Relaxed point defects in Sr3SnNb8O24 (C2)

Each is one defect in a periodic cell, named by the atoms that it adds and removes. Nearby atoms may have rearranged, and its site needn't be the most stable one. Unless it was free, the lattice is the bulk crystal's, which may come from another functional.

One Nb vacancy (Nb23O72Sn3Sr9, net moment 1 μB), relaxed in r2SCAN:
107
Lattice="8.316 -7.4563 0.0519 8.316 7.4563 0.0519 16.5076 0 11.3765" pbc="T T T"
Sr 8.277 -0.923 0.342
Nb 5.525 -3.676 0.405
Nb 5.373 1.325 0.436
Nb 14.038 -1.371 0.587
O 3.545 0.16 0.56
O 12.047 -2.255 0.747
O 11.972 2.716 0.704
O 7.13 -3.021 0.886
O 15.374 -0.237 0.904
O 6.931 1.993 0.98
O 10.43 -4.706 1.122
O 10.685 0.097 1.142
O 10.49 5.081 1.092
O 14.859 -2.678 1.59
O 6.025 -0.35 1.702
O 14.424 2.239 1.905
O 17.833 0.507 1.976
O 12.767 -5.481 2.103
O 9.527 -2.047 2.127
O 9.461 2.935 2.105
O 13.024 4.65 2.264
O 13.128 -0.346 2.352
Nb 11.164 -1.459 2.547
Nb 11.068 3.56 2.476
Nb 11.065 -6.306 2.582
Sr 16.764 -1.486 2.807
Sr 16.567 3.461 2.998
Nb 13.792 6.166 3.204
Nb 13.823 1.182 3.277
Sr 14.382 -4.207 3.382
O 11.794 -2.939 3.505
O 20.302 -0.353 3.523
O 12.091 2.104 3.461
O 19.009 -2.728 3.927
O 15.442 5.536 3.873
O 10.749 -0.339 4.05
O 15.661 0.766 3.954
O 18.691 2.193 4.06
O 14 -1.969 4.481
O 16.208 -3.039 4.55
O 17.995 -0.449 4.693
O 22.539 0.288 4.684
O 14.403 2.828 4.653
O 9.688 2.086 4.779
O 17.7 4.431 4.989
O 21.28 -2.218 5.181
O 13.095 0.437 5.216
Nb 11.165 1.089 5.279
O 21.15 2.644 5.346
Nb 19.447 3.685 5.329
Nb 19.551 -1.37 5.395
Sn 16.528 5.897 5.646
Sn 16.68 0.59 5.654
Sn 17.02 -4.044 5.89
Nb 13.676 -1.313 6.044
Nb 13.752 3.603 6.149
Nb 22.119 1.198 6.199
O 15.447 -5.349 6.348
O 11.845 -2.172 6.264
O 20.228 -4.63 6.369
O 20.207 0.161 6.39
O 15.415 -0.58 6.55
O 15.286 4.648 6.62
O 18.529 -2.341 6.657
O 10.551 0.356 6.834
O 18.858 2.844 6.883
O 14.275 -2.764 7.425
O 17.612 0.717 7.413
O 22.676 -0.137 7.604
O 14.308 2.341 7.557
O 17.646 5.683 7.554
O 17.709 -4.491 7.682
O 21.064 -2.672 7.964
O 12.859 -0.294 7.953
O 21.138 2.14 8.03
Nb 19.462 -3.791 8.23
Nb 19.381 1.277 8.191
Nb 19.371 6.166 8.195
Sr 16.601 3.599 8.444
Sr 16.549 -1.491 8.517
Sr 24.954 0.898 8.491
Nb 22.079 3.712 8.999
Nb 22.058 -6.356 9.072
Nb 22.067 -1.239 9.056
O 20.021 -0.278 9.136
O 20.125 4.664 9.136
O 20.15 -5.225 9.195
O 15.394 0.496 9.281
O 23.609 2.836 9.349
O 23.627 -1.994 9.457
O 18.661 -2.791 9.571
O 18.628 2.2 9.609
O 27.114 -0.315 9.678
O 22.704 5.197 10.235
O 22.634 -4.8 10.402
O 22.492 0.178 10.359
O 17.621 -0.616 10.526
O 26.057 -2.91 10.572
O 26.008 1.713 10.617
O 21.143 -2.267 10.734
O 21.114 2.788 10.722
O 29.511 0.293 10.758
Nb 19.239 -1.262 11.01
Nb 27.601 -3.648 11.129
Nb 27.688 1.169 11.138
Sr 24.928 -6.001 11.327
Sr 24.876 3.655 11.387
